Relaxed structures from a DFT study of interstitial O near the interface of amorphous Al2O3 on amorphous InGaZn4O7

They can include metastable forms and reference structures, such as a clean host or a free molecule. Learned potentials proposed many of the starting structures, and made any amorphous part.

A periodic cell (Al104Ga22In22O311Zn88), relaxed in HSE06:
547
Lattice="11 11 0 -11 11 0 0 0 25.5228" pbc="T T T"
Al -7.345 12.375 0.01
Al 3.623 12.35 0.031
Zn 3.567 15.408 0.03
Zn 3.411 4.45 0.086
Zn 0.579 1.357 0.216
O -2.449 7.773 0.163
Zn 0.55 12.351 0.18
O 5.518 14.897 0.163
O -2.477 18.698 0.171
Al -0.312 4.601 0.339
Al -0.319 15.586 0.316
Zn 2.192 7.046 0.417
Zn -0.502 7.924 0.401
Zn 5.09 8.624 0.382
Zn -5.91 8.69 0.365
Zn 2.219 18.011 0.393
Zn -0.505 18.887 0.405
Ga 6.649 11.481 0.502
Ga -4.341 11.556 0.465
O 7 9.708 0.573
O -3.988 9.77 0.559
O -5.642 15.271 0.605
In -3.511 16.759 0.595
In -3.432 5.841 0.657
O -7.801 8.871 0.771
O 3.202 8.87 0.775
O -4.997 7.233 1.404
O 6.009 7.171 1.435
Zn -2.396 13.346 1.386
Zn 8.618 13.291 1.421
O 2.994 16.625 1.418
O 2.938 5.676 1.481
O -7.027 12.863 1.686
O 3.96 12.869 1.687
O -0.559 1.575 1.837
O -0.572 12.578 1.816
O -3.232 3.98 2.053
O -0.15 4.502 2.125
O 0.847 7.647 2.095
In 7.746 8.423 2.111
In -3.269 8.478 2.096
O -4.116 12.394 2.089
O 6.864 12.358 2.102
O -3.235 15.034 2.065
O -0.13 15.484 2.097
O 0.877 18.608 2.072
In 5.72 14.203 2.255
Zn -6.539 6.542 2.365
Zn 4.461 6.498 2.421
In -5.287 14.188 2.448
O -2.372 6.601 2.54
Zn 1.314 5.742 2.607
Zn -8.647 8.923 2.615
Zn 2.377 8.93 2.616
Zn 1.358 16.705 2.568
O -2.233 17.657 2.642
Zn -0.309 10.923 2.783
Zn 10.733 10.912 2.817
O -1.479 9.377 2.95
O -1.479 20.402 2.928
O -9.312 10.714 3.012
O 1.668 10.707 3.042
Ga -7.939 11.98 3.042
Ga 3.054 11.982 3.044
Zn 0.328 13.811 3.148
Zn 0.331 2.815 3.167
O 4.88 15.894 3.297
O 4.788 4.877 3.435
Zn -0.523 7.727 3.547
Zn -0.549 18.692 3.5
In -2.082 4.84 3.627
O -7.212 7.928 3.615
O 3.784 7.926 3.63
O -4.048 9.59 3.644
O 6.94 9.562 3.626
In -2.06 15.847 3.655
O 2.184 2.477 3.795
O -6.584 11.043 3.842
O 4.385 11.023 3.844
Zn -4.648 11.616 3.844
Zn 6.293 11.636 3.846
O 2.176 13.464 3.791
Zn -5.736 8.965 4.441
O -5.343 13.49 4.427
O 5.532 13.551 4.353
O 1.953 16.463 4.443
O 1.888 5.515 4.486
Zn 5.292 8.925 4.46
Ga -2.353 10.008 4.605
Ga 8.629 10.002 4.576
In 3.448 14.873 4.617
O -0.806 3.42 4.689
O -0.791 14.412 4.678
In 3.313 3.919 4.752
Zn -5.245 5.732 4.833
O -0.725 11.172 4.779
O 10.268 11.162 4.798
O 0.901 19.374 4.827
Zn 5.71 5.716 4.926
O 0.907 8.411 4.876
O -1.073 6.334 5.017
Zn 2.591 7.353 5.093
Zn 1.038 10.362 5.134
O -1.039 17.289 5.1
Zn 2.592 18.32 5.065
O -3.428 5.017 5.282
Zn -10.021 10.308 5.276
O 7.656 11.415 5.342
O -3.44 16.027 5.29
O -3.313 11.404 5.391
O -4.651 7.381 5.562
O 6.33 7.37 5.602
Zn -6.718 11.516 5.719
Zn 4.247 11.475 5.73
In 0.319 4.856 5.766
O -2.078 8.642 5.803
In 0.391 15.825 5.753
O -2.086 19.624 5.766
Ga -2.878 6.87 5.911
Zn 9.404 12.528 5.943
Ga -2.885 17.862 5.921
Zn -1.585 12.525 5.962
O 4.636 15.649 6.079
O 5.07 9.747 6.204
O -5.943 9.751 6.208
O 2.395 11.221 6.215
O -8.576 11.252 6.195
In -4.53 14.225 6.225
In 6.439 14.224 6.176
O -6.38 15.593 6.157
In -0.26 7.972 6.612
In -0.264 18.916 6.573
O 1.79 3.605 6.66
O 1.801 14.583 6.691
O 3.24 18.73 6.837
O 3.239 7.732 6.863
Zn -4.379 10.797 6.926
Zn 6.622 10.807 6.906
Zn 1.516 1.666 7.04
O 5.364 12.462 7.021
O -5.613 12.458 7.052
Zn 1.516 12.661 7.053
O 8.179 13.452 7.141
Zn -5.671 8.131 7.229
O -2.793 13.463 7.174
Zn 5.321 8.153 7.268
O 0.538 6.178 7.43
Zn -8.187 9.605 7.417
O 0.572 17.166 7.442
O 0.74 20.495 7.412
Zn 2.757 9.593 7.465
O -0.3 1.475 7.6
O 0.75 9.441 7.569
O -0.299 12.465 7.617
O -2.281 6.907 7.736
O -2.274 17.92 7.745
Zn 4.693 5.11 8.033
Zn 4.679 16.119 7.968
O 6.249 15.044 8.185
O -4.726 15.051 8.228
Zn 2.332 17.798 8.239
Zn 2.314 6.802 8.253
O 6.752 9.65 8.448
Ga 1.965 3.844 8.527
O -5.407 6.758 8.54
O -4.247 9.635 8.458
Ga 1.973 14.84 8.542
Zn -1.303 2.86 8.551
O 5.598 6.763 8.562
Zn -6.761 12.19 8.592
Zn 4.236 12.185 8.584
Zn -1.284 13.867 8.572
Zn 0.047 21.819 8.633
Zn 0.037 10.835 8.674
Zn -3.698 5.633 8.832
Zn -3.994 13.367 8.829
Zn 6.987 13.371 8.801
O -7.165 10.309 8.929
O 3.834 10.304 8.936
O -8.446 13.131 8.887
O 2.561 13.124 8.91
Zn -3.678 16.644 8.859
Zn -0.767 5.731 8.97
Zn -0.742 16.732 8.968
O 3.098 5.129 9.131
In -2.673 8.517 9.146
In 8.319 8.524 9.142
O 3.12 16.126 9.125
O -2.219 4.469 9.345
O 0.388 4.014 9.414
O 0.402 15.01 9.441
O -2.198 15.48 9.366
O -1.504 10.131 9.716
O 9.512 10.126 9.688
O 2.372 7.733 9.885
O -5.313 12.409 9.949
O 5.685 12.406 9.939
O 2.363 18.744 9.862
Zn -5.296 10.246 10.101
Zn 5.699 10.247 10.101
O 8.556 13.044 10.075
O -2.431 13.051 10.1
O -9.824 10.963 10.244
O -0.546 7.127 10.286
O 1.171 10.972 10.28
O -0.535 18.128 10.289
O -3.462 7.096 10.42
Zn -5.471 7.281 10.402
Zn 5.532 7.285 10.421
O -3.457 18.105 10.43
In -8.148 9.615 10.691
In 2.847 9.616 10.704
Ga -2.435 11.38 10.843
Ga 8.574 11.372 10.817
In -8.857 12.689 10.975
In 2.147 12.695 10.993
Ga -2.58 3.677 11.11
Ga 1.092 7.266 11.081
Ga -2.571 14.689 11.126
Ga 1.104 18.265 11.077
O -6.235 8.847 11.246
Zn 3.478 16.105 11.236
Zn 3.467 5.105 11.251
O 4.764 8.852 11.257
Zn 0.403 4.399 11.384
Zn -0.219 9.974 11.415
O -3.828 10.4 11.386
O 7.19 10.379 11.363
Ga -5.595 13.478 11.406
Ga 5.404 13.468 11.402
O -4.39 14.896 11.376
O 6.604 14.889 11.364
Zn 0.409 15.406 11.403
Zn -0.21 20.969 11.398
O -7.299 14.179 11.489
O 3.706 14.182 11.512
Zn -2.019 6.96 11.739
Zn -2.006 17.962 11.739
O -1.404 4.928 11.845
O -7.526 11.317 11.827
O 3.483 11.319 11.83
O -1.395 15.94 11.865
O -6.05 6.146 11.95
O 4.945 6.143 11.959
O 1.207 19.818 12.05
O 1.702 5.766 12.059
O 1.197 8.816 12.056
O 1.718 16.773 12.063
O 0.732 2.657 12.153
O -1.208 11.43 12.191
O 9.803 11.432 12.16
O 0.733 13.662 12.17
O -1.594 8.657 12.659
O -1.585 19.659 12.66
Zn -4.53 5.297 12.783
Zn -4.528 16.303 12.795
O -2.539 2.629 12.891
O -2.533 13.642 12.905
Zn -6.261 7.855 12.984
Zn 4.731 7.852 12.991
Zn -3.251 9.589 13.035
Zn 7.75 9.585 13.03
Ga -0.808 1.975 13.123
O -5.373 12.638 13.143
O 5.631 12.629 13.14
Ga -0.807 12.98 13.137
Al -6.885 11.537 13.424
Al 4.116 11.536 13.43
O -3 6.238 13.614
O -2.998 17.244 13.625
Zn 0.021 8.587 13.705
Zn 0.032 19.583 13.699
Zn -1.334 5.281 13.796
Zn -1.331 16.292 13.816
O 3.003 7.537 13.883
O 3.017 18.542 13.89
Al 2.002 6.072 14.032
Al 2.019 17.078 14.039
Zn 1.568 2.692 14.147
O -4.653 8.33 14.112
O 6.342 8.332 14.109
Ga -3.882 13.424 14.124
Ga 7.119 13.416 14.119
Zn -6.686 14.251 14.099
Zn 4.314 14.255 14.085
O 2.731 4.431 14.226
O 0.217 6.674 14.226
Zn 1.571 13.7 14.16
O 2.737 15.438 14.241
O 0.236 17.676 14.248
O -6.766 9.991 14.344
O 4.226 9.988 14.349
O -7.813 12.662 14.297
O 3.19 12.666 14.298
O -4.811 15.067 14.35
O 6.191 15.064 14.343
O 0.195 1.246 14.42
O -0.459 3.734 14.393
O 0.199 12.257 14.437
O -0.453 14.745 14.407
O -3.782 10.643 14.619
O 7.215 10.639 14.616
O 1.246 20.633 14.848
O 1.242 9.635 14.854
Al -3.425 7.316 14.975
Al -8.137 8.928 14.952
Al 2.856 8.92 14.951
Al -3.436 18.32 14.983
Al -5.203 9.765 15.26
Al 5.792 9.764 15.258
Al -10.632 11.003 15.562
Al 0.374 11.01 15.573
O -1.948 7.828 15.837
O -3.198 12.89 15.776
O 7.798 12.884 15.773
O -1.971 18.831 15.861
O 4.34 5.69 16.002
O 1.809 6.004 15.974
Al 0.177 6.712 16.048
O -1.28 10.426 15.967
O 9.716 10.422 15.965
Al -2.869 11.184 15.99
Al 8.127 11.176 15.99
O 4.358 16.696 16.012
O 1.841 17.018 15.999
Al -0.238 3.779 16.11
Al 2.954 4.445 16.137
Al -0.228 14.783 16.122
Al 2.975 15.443 16.15
Al -5.107 15.777 16.064
Al 5.901 15.775 16.059
Al 0.208 17.712 16.07
O -4.167 6.371 16.238
O -6.406 14.245 16.17
O 4.597 14.247 16.167
O -4.2 17.377 16.231
O 1.494 3.257 16.255
O 1.504 14.267 16.27
O -0.904 5.42 16.583
O -7.813 8.422 16.598
O 3.181 8.4 16.591
O -5.663 11.162 16.559
O 5.334 11.163 16.562
O -0.882 16.428 16.601
O -4.632 8.898 16.703
O 6.357 8.898 16.703
O -3.606 4.152 16.98
Al -1.266 8.964 16.966
O -3.599 15.162 16.984
Al -1.268 19.965 16.976
O 0.331 8.185 17.067
O -10.095 11.539 17.064
O 0.909 11.553 17.074
Al -6.158 12.779 17.115
Al 4.849 12.784 17.115
O 0.334 19.194 17.075
O -1.15 2.875 17.242
O -1.148 13.888 17.253
Al 3.512 6.496 17.397
Al 3.512 17.499 17.404
Al 1.62 1.998 17.523
Al -2.46 5.37 17.535
Al 1.628 13.009 17.539
Al -3.036 13.54 17.53
Al 7.967 13.537 17.524
Al -2.438 16.36 17.551
O -3.26 11.008 17.73
O 7.738 11 17.733
Al -4.574 7.459 17.798
Al 6.422 7.451 17.791
Al 1.92 8.641 17.831
Al 1.925 19.657 17.835
O 3.054 4.738 17.914
O -7.716 12.522 17.933
O 3.294 12.534 17.942
O 3.08 15.736 17.93
Al -4.914 10.243 17.978
Al 6.083 10.238 17.979
O -4.831 13.338 18.209
O 6.175 13.333 18.211
O -5.974 6.564 18.434
O 5.023 6.553 18.428
O -3.216 6.599 18.571
O 2.42 7.187 18.621
O -3.219 17.59 18.565
O 2.422 18.201 18.628
O -1.52 9.42 18.664
O -1.51 20.433 18.675
O -8.79 10.038 18.848
O 2.228 10.028 18.828
O 1.09 2.944 18.913
O 1.103 13.95 18.931
Al -0.803 3.071 19.095
O -1.833 4.57 19.088
O -5.006 8.82 19.079
O 5.989 8.812 19.079
O -2.205 12.895 19.087
O 8.793 12.894 19.084
Al -0.799 14.071 19.105
O -1.824 15.575 19.109
Al -2.053 11.133 19.231
Al 8.939 11.136 19.241
Al 3.335 11.333 19.24
O -5.915 11.124 19.319
O 5.092 11.122 19.326
Al -7.673 11.339 19.25
Al 2.49 4.189 19.455
Al 2.531 15.193 19.483
Al -5.278 14.1 19.715
Al 5.75 14.098 19.722
Al -0.986 8.491 20.05
O -4.539 4.693 20.053
O 1.133 5.284 20.074
Al -2.81 5.62 20.148
Al -5.796 5.937 20.074
Al 5.186 5.931 20.069
O 0.74 8.404 20.13
O -7.084 14.112 20.056
O 3.957 14.112 20.096
O -4.554 15.689 20.06
O 1.158 16.294 20.071
Al -0.99 19.514 20.073
O -0.308 11.239 20.23
Al -2.814 16.631 20.151
O 0.735 19.414 20.165
Al 2.037 6.951 20.327
O 10.673 11.247 20.269
Al 2.043 17.964 20.336
Al -9.818 10.149 20.43
Al 1.193 10.134 20.406
O -1.652 6.983 20.462
O -3.243 10.801 20.544
O -1.676 18.012 20.463
O 3.557 5.594 20.613
Al -5.945 8.646 20.569
Al 5.049 8.641 20.569
O 7.76 10.81 20.565
O 3.587 16.58 20.633
O -8.55 11.427 20.796
O 2.452 11.417 20.776
O -0.466 3.017 20.935
Al -4.892 11.349 20.852
Al 6.106 11.344 20.859
O -0.453 14.013 20.943
O -7.671 8.335 20.975
O 3.319 8.34 20.972
O -5.149 13.061 21.133
O 5.907 13.066 21.145
O 5.857 7.149 21.184
O -5.133 7.16 21.186
Al 0.576 4.342 21.421
Al 0.607 15.334 21.404
O -1.467 9.171 21.628
Al -0.22 12.399 21.643
Al -0.256 1.42 21.673
O -5.696 9.995 21.656
O 5.313 9.979 21.664
O -1.485 20.186 21.657
Al -6.829 13.627 21.798
Al 4.254 13.639 21.841
O 2.209 3.739 22.03
O -2.617 5.544 22.022
O 2.225 14.745 22.03
O -2.604 16.551 22.02
O 1.836 6.645 22.13
O 1.859 17.643 22.135
Al -1.962 7.292 22.183
Al -2.589 10.456 22.204
Al 8.405 10.487 22.236
Al -1.968 18.297 22.191
O 0.956 10.075 22.341
O -10.061 10.092 22.369
Al 3.288 5.342 22.479
O -1.709 12.057 22.497
O 9.241 12.119 22.539
Al 3.305 16.336 22.501
Al -8.657 11.322 22.595
Al 2.362 11.319 22.566
Al -8.001 8.064 22.747
Al 2.979 8.069 22.74
O -6.278 15.098 22.68
O 3.969 12.147 22.76
O -7.063 12.166 22.785
O 4.73 15.081 22.813
O 1.063 1.633 22.934
O 1.089 12.617 22.916
O -0.162 15.809 22.937
O -0.203 4.797 22.961
O -3.358 7.937 22.996
O 7.629 7.896 23.024
O -4.138 11.326 22.979
O 6.842 11.319 23.003
O 4.207 6.823 23.145
Al -5.01 7.215 23.078
Al 5.966 7.197 23.073
O -6.769 6.822 23.157
O -3.29 14.322 23.195
Al -2.038 4.586 23.343
O -0.553 7.489 23.267
Al -1.954 15.558 23.288
O -0.55 18.487 23.264
Al -0.378 9.309 23.351
Al -5.925 10.568 23.377
Al 5.074 10.564 23.383
O 7.567 14.377 23.408
Al -0.384 20.304 23.372
O -7.735 9.841 23.468
O 3.261 9.851 23.476
Al -3.015 12.617 23.526
Al 7.903 12.656 23.556
Al 0.849 17.36 23.646
Al 0.834 6.36 23.652
Al -4.827 15.146 23.666
Al 1.65 3.268 23.766
Al 1.661 14.267 23.759
O -2.03 9.932 23.876
O 8.954 9.92 23.902
Al 6.051 15.218 24.002
O 2.268 5.095 24.057
O 5.751 8.843 24.092
O -5.233 8.867 24.078
O 2.291 16.086 24.069
O -4.501 16.787 24.148
O -4.446 5.877 24.207
O 1.952 7.87 24.218
O 1.955 18.867 24.216
Al -3.307 8.902 24.542
Al 7.688 8.862 24.555
O 3.025 13.741 24.756
O -7.954 13.787 24.765
Al -8.876 9.583 24.99
Al 2.124 9.586 24.987
O 0.421 3.184 25.118
O -1.919 4.753 25.122
O 0.304 9.543 25.06
O -5.949 11.38 25.073
O 5.05 11.404 25.081
O 0.393 14.17 25.07
O -1.932 15.719 25.082
O 0.301 20.525 25.079
O -2.899 12.448 25.247
O -5.082 14.274 25.222
O 8.019 12.462 25.277
O 0.348 6.166 25.421
O -8.81 11.352 25.436
O 0.342 17.148 25.4
O 2.172 11.331 25.494
